Relaxed surfaces of In5N5Mg3S5Zn2 (Pmc21)

Miller indices refer to the conventional cell with roughly a = 19.1 Å, b = 6.4 Å, c = 6.0 Å. A slab's termination, or an adsorbate's site, needn't be the most stable one. Unless it was free, the lattice is the bulk crystal's, which may come from another functional.

A (100) slab (10 In, 6 Mg, 10 N, 10 S and 4 Zn atoms), relaxed in r2SCAN with the first 18 atoms held:
40
Lattice="5.9383 0 0 0 6.3507 0 0 0 31.5172" pbc="T T F"
In 0.002 1.028 12.63
N 3.719 1.048 12.63
N 0.75 5.303 12.63
In 2.971 5.323 12.63
N 0.76 2.131 14.359
In 2.975 2.157 14.375
In 0.006 4.194 14.375
N 3.729 4.219 14.359
In 5.896 0.929 15.983
In 2.927 5.422 15.983
N 3.747 1.056 16.074
N 0.778 5.294 16.074
Mg 3.265 1.945 17.843
Mg 0.296 4.406 17.843
S 0.825 2.025 18.089
S 3.794 4.326 18.089
S 3.824 1.137 20.068
S 0.855 5.214 20.068
S 0.756 1.953 7.055
S 3.725 4.398 7.055
Mg 3.112 2.117 7.585
Mg 0.143 4.234 7.585
In 5.906 0.948 9.226
N 3.737 1.061 9.185
N 0.768 5.29 9.185
In 2.937 5.402 9.226
N 0.751 2.128 10.895
In 2.969 2.154 10.9
In 0 4.197 10.9
N 3.72 4.223 10.895
Zn 0.172 1.044 20.105
Zn 3.141 5.307 20.105
S 0.828 1.909 22.16
S 3.797 4.442 22.16
Mg 3.256 2.092 22.252
Mg 0.287 4.259 22.252
Zn 5.854 0.681 23.892
Zn 2.884 5.67 23.892
S 3.792 1.272 24.471
S 0.823 5.079 24.471

A (010) slab (20 In, 12 Mg, 20 N, 20 S and 8 Zn atoms), relaxed in r2SCAN:
80
Lattice="5.9383 0 0 0 19.1563 0 0 0 25.005" pbc="T T F"
S 3.677 9.578 6.702
S 3.729 5.478 6.935
S 3.729 13.678 6.935
Mg 0.022 9.578 7.207
N 3.764 1.77 7.517
Mg 0.089 5.271 7.541
Mg 0.089 13.886 7.541
N 3.764 17.387 7.517
In 5.802 1.772 7.718
In 5.802 17.384 7.718
Zn 3.247 7.588 7.861
Zn 3.247 11.568 7.861
S 0.898 7.502 7.999
S 0.898 11.654 7.999
In 3.016 0 8.393
In 2.976 3.526 8.374
N 0.801 3.571 8.361
N 0.801 15.586 8.361
In 2.976 15.63 8.374
N 0.813 0 8.458
S 3.842 7.542 10.148
S 3.842 11.614 10.148
Zn 0.199 7.61 10.228
Zn 0.199 11.546 10.228
In 5.915 3.496 10.396
N 3.764 3.612 10.434
N 3.764 15.544 10.434
In 5.915 15.661 10.396
N 3.755 0 10.533
In 0.019 0 10.571
Mg 3.289 5.415 11.232
Mg 3.289 13.741 11.232
S 0.825 9.578 11.305
Mg 3.254 9.578 11.311
In 3.021 1.837 11.448
S 0.844 5.655 11.369
S 0.844 13.502 11.369
In 3.021 17.319 11.448
N 0.8 1.818 11.482
N 0.8 17.338 11.482
N 3.77 1.818 13.523
N 3.77 17.338 13.523
In 0.052 1.837 13.557
S 3.813 5.655 13.636
S 3.813 13.502 13.636
In 0.052 17.319 13.557
Mg 0.285 9.578 13.694
S 3.794 9.578 13.7
Mg 0.32 5.415 13.773
Mg 0.32 13.741 13.773
In 2.989 0 14.434
N 0.786 0 14.472
In 2.946 3.496 14.609
N 0.795 3.612 14.571
N 0.795 15.544 14.571
In 2.946 15.661 14.609
Zn 3.169 7.61 14.777
Zn 3.169 11.546 14.777
S 0.873 7.542 14.857
S 0.873 11.614 14.857
N 3.782 0 16.547
In 0.047 0 16.612
In 0.007 3.526 16.631
N 3.77 3.571 16.644
In 0.007 15.63 16.631
N 3.77 15.586 16.644
S 3.867 7.502 17.006
S 3.867 11.654 17.006
Zn 0.278 7.588 17.144
Zn 0.278 11.568 17.144
In 2.833 1.772 17.287
In 2.833 17.384 17.287
N 0.794 1.77 17.488
Mg 3.058 5.271 17.464
Mg 3.058 13.886 17.464
N 0.794 17.387 17.488
Mg 2.991 9.578 17.798
S 0.76 5.478 18.07
S 0.76 13.678 18.07
S 0.708 9.578 18.303

A (100) slab (10 In, 6 Mg, 10 N, 10 S and 4 Zn atoms), relaxed in r2SCAN with the first 18 atoms held:
40
Lattice="5.9383 0 0 0 6.3507 0 0 0 31.4313" pbc="T T F"
In 2.975 2.157 12.938
In 0.006 4.194 12.938
N 0.76 2.131 12.954
N 3.729 4.219 12.954
In 0.002 1.028 14.683
N 3.719 1.048 14.683
N 0.75 5.303 14.683
In 2.971 5.323 14.683
N 0.76 2.131 16.412
In 2.975 2.157 16.428
In 0.006 4.194 16.428
N 3.729 4.219 16.412
In 5.896 0.929 18.036
In 2.927 5.422 18.036
N 3.747 1.056 18.127
N 0.778 5.294 18.127
Mg 3.265 1.945 19.896
Mg 0.296 4.406 19.896
S 3.75 1.271 7.086
S 0.781 5.079 7.086
Zn 5.846 0.72 7.54
Zn 2.877 5.631 7.54
S 0.821 1.997 9.249
S 3.79 4.354 9.249
Mg 3.292 1.947 9.409
Mg 0.323 4.404 9.409
N 3.741 1.071 11.219
N 0.771 5.28 11.219
In 5.887 0.917 11.349
In 2.918 5.434 11.349
S 0.823 2.022 20.156
S 3.792 4.329 20.156
S 3.845 1.116 22.105
S 0.875 5.235 22.105
Zn 0.214 1.091 22.266
Zn 3.183 5.26 22.266
Mg 2.991 2.282 23.99
Mg 0.021 4.069 23.99
S 0.71 1.84 24.401
S 3.679 4.511 24.401

A (110) slab (20 In, 12 Mg, 20 N, 20 S and 8 Zn atoms), relaxed in r2SCAN with the first 32 atoms held:
80
Lattice="5.9383 0 0 0 20.1816 0 0 0 27.6478" pbc="T T F"
In 0.002 0.323 11.785
N 3.719 0.33 11.804
Mg 0.245 10.44 11.862
S 3.777 10.477 11.975
S 0.855 12.763 12.072
Zn 3.145 12.719 12.176
N 0.76 2.312 12.289
In 2.975 2.335 12.308
In 5.896 17.291 12.747
N 3.747 17.245 12.896
S 3.794 6.544 13.198
Mg 0.296 6.335 13.351
S 0.855 8.702 13.418
N 0.76 19.211 13.377
In 2.975 19.204 13.407
Zn 3.145 8.799 13.475
In 0.006 2.976 14.241
Zn 0.175 13.381 14.172
S 3.824 13.478 14.23
N 3.729 2.969 14.271
Mg 3.265 15.845 14.297
S 0.825 15.636 14.45
N 0.778 4.935 14.752
In 2.927 4.889 14.901
In 0.006 19.845 15.34
N 3.729 19.868 15.359
Zn 0.175 9.461 15.472
S 3.824 9.417 15.576
S 0.808 11.703 15.673
N 0.75 1.669 15.843
Mg 3.214 11.74 15.786
In 2.971 1.675 15.862
S 3.742 4.258 6.839
S 0.82 6.719 7.098
Mg 0.103 4.478 7.515
Zn 2.926 6.217 7.553
N 3.734 1.017 8.411
In 5.766 1.152 8.594
In 2.945 2.919 8.838
N 0.78 3.033 8.768
Zn 0.26 7.55 9.177
S 3.866 7.312 9.312
N 3.73 17.85 9.484
S 0.718 9.761 9.558
In 5.768 17.94 9.645
N 0.791 19.846 9.818
In 2.993 19.808 9.806
Mg 3.007 9.449 9.938
S 3.698 14.194 10.417
In 5.89 3.582 10.728
N 3.736 3.665 10.748
Mg 0.082 14.62 10.766
N 0.784 16.505 10.896
Mg 3.244 5.609 11.001
S 0.811 5.926 10.956
In 2.958 16.561 10.958
Mg 0.275 16.571 16.647
In 5.927 5.619 16.69
S 3.78 16.254 16.692
N 3.753 5.675 16.752
Mg 3.051 7.56 16.882
N 0.767 18.515 16.9
In 2.921 18.598 16.919
S 0.729 7.986 17.231
Mg 0.038 12.731 17.71
N 3.76 2.334 17.83
In 0.024 2.372 17.842
In 2.799 4.24 18.002
S 3.687 12.419 18.089
N 0.761 4.33 18.164
S 0.897 14.868 18.336
Zn 3.229 14.63 18.471
In 5.914 19.261 18.81
N 3.75 19.147 18.879
In 2.797 0.846 19.054
N 0.765 0.981 19.237
Zn 5.895 15.963 20.094
Mg 3.072 17.702 20.133
S 3.789 15.461 20.55
S 0.773 17.922 20.808

A (210) slab (20 In, 12 Mg, 20 N, 20 S and 8 Zn atoms), relaxed in r2SCAN with the first 30 atoms held:
80
Lattice="5.9383 0 0 0 22.9846 0 0 0 24.4564" pbc="T T F"
Zn 3.145 12.632 10.211
Mg 0.245 10.35 10.506
S 3.777 10.416 10.605
S 0.825 5.669 10.899
Mg 3.265 5.42 10.968
In 5.896 3.308 11.15
N 3.747 3.454 11.206
Mg 3.265 16.205 11.437
In 0.006 20.338 11.395
N 3.729 20.366 11.407
N 0.75 22.406 11.355
In 2.971 22.417 11.372
S 0.825 16.044 11.64
Zn 0.175 13.795 11.964
S 3.824 13.904 11.993
S 0.855 9.081 12.463
Zn 3.145 9.19 12.493
S 3.794 6.941 12.817
N 0.76 2.619 13.049
Mg 0.296 6.78 13.019
In 0.002 0.568 13.085
N 3.719 0.579 13.101
In 2.975 2.647 13.062
N 0.778 19.531 13.251
In 2.927 19.677 13.307
Mg 0.296 17.565 13.488
S 3.794 17.315 13.558
S 0.808 12.569 13.852
Mg 3.214 12.634 13.951
Zn 0.175 10.352 14.246
S 0.819 5.483 6.914
S 3.735 3.015 7.249
Zn 2.927 5.106 7.453
Mg 0.117 3.386 7.81
N 0.791 22.238 7.838
N 0.75 15.902 8.022
N 3.749 20.17 7.95
S 3.676 13.547 8.055
In 5.791 20.412 8.113
In 2.831 22.034 8.09
Mg 0.045 14.089 8.296
In 2.746 15.83 8.369
S 0.729 9.014 8.514
Zn 0.288 6.775 8.767
S 3.881 6.593 8.88
Mg 3.019 8.823 8.957
N 0.778 2.362 9.417
In 0.002 0.36 9.495
In 2.932 2.33 9.547
In 5.888 17.196 9.452
N 3.749 0.335 9.554
N 3.75 17.138 9.692
N 0.763 19.192 9.666
In 2.968 19.171 9.683
S 0.84 12.637 10.076
S 3.809 10.347 14.38
N 3.732 3.792 14.79
In 5.937 3.814 14.773
N 0.781 5.846 14.765
In 5.901 20.655 14.91
N 0.779 22.65 14.903
In 2.919 5.789 15.005
N 3.747 20.622 15.04
In 2.971 22.625 14.961
Mg 0.05 14.162 15.499
S 0.912 16.392 15.576
Zn 3.257 16.21 15.689
S 3.699 13.97 15.943
In 5.716 7.155 16.088
Mg 3.015 8.896 16.161
In 2.822 2.573 16.343
In 5.8 0.951 16.366
N 3.719 7.083 16.434
S 0.707 9.438 16.402
N 0.78 2.815 16.506
N 3.761 0.746 16.618
Mg 3.086 19.599 16.646
Zn 5.896 17.878 17.003
S 0.766 19.97 17.207
S 3.788 17.501 17.543
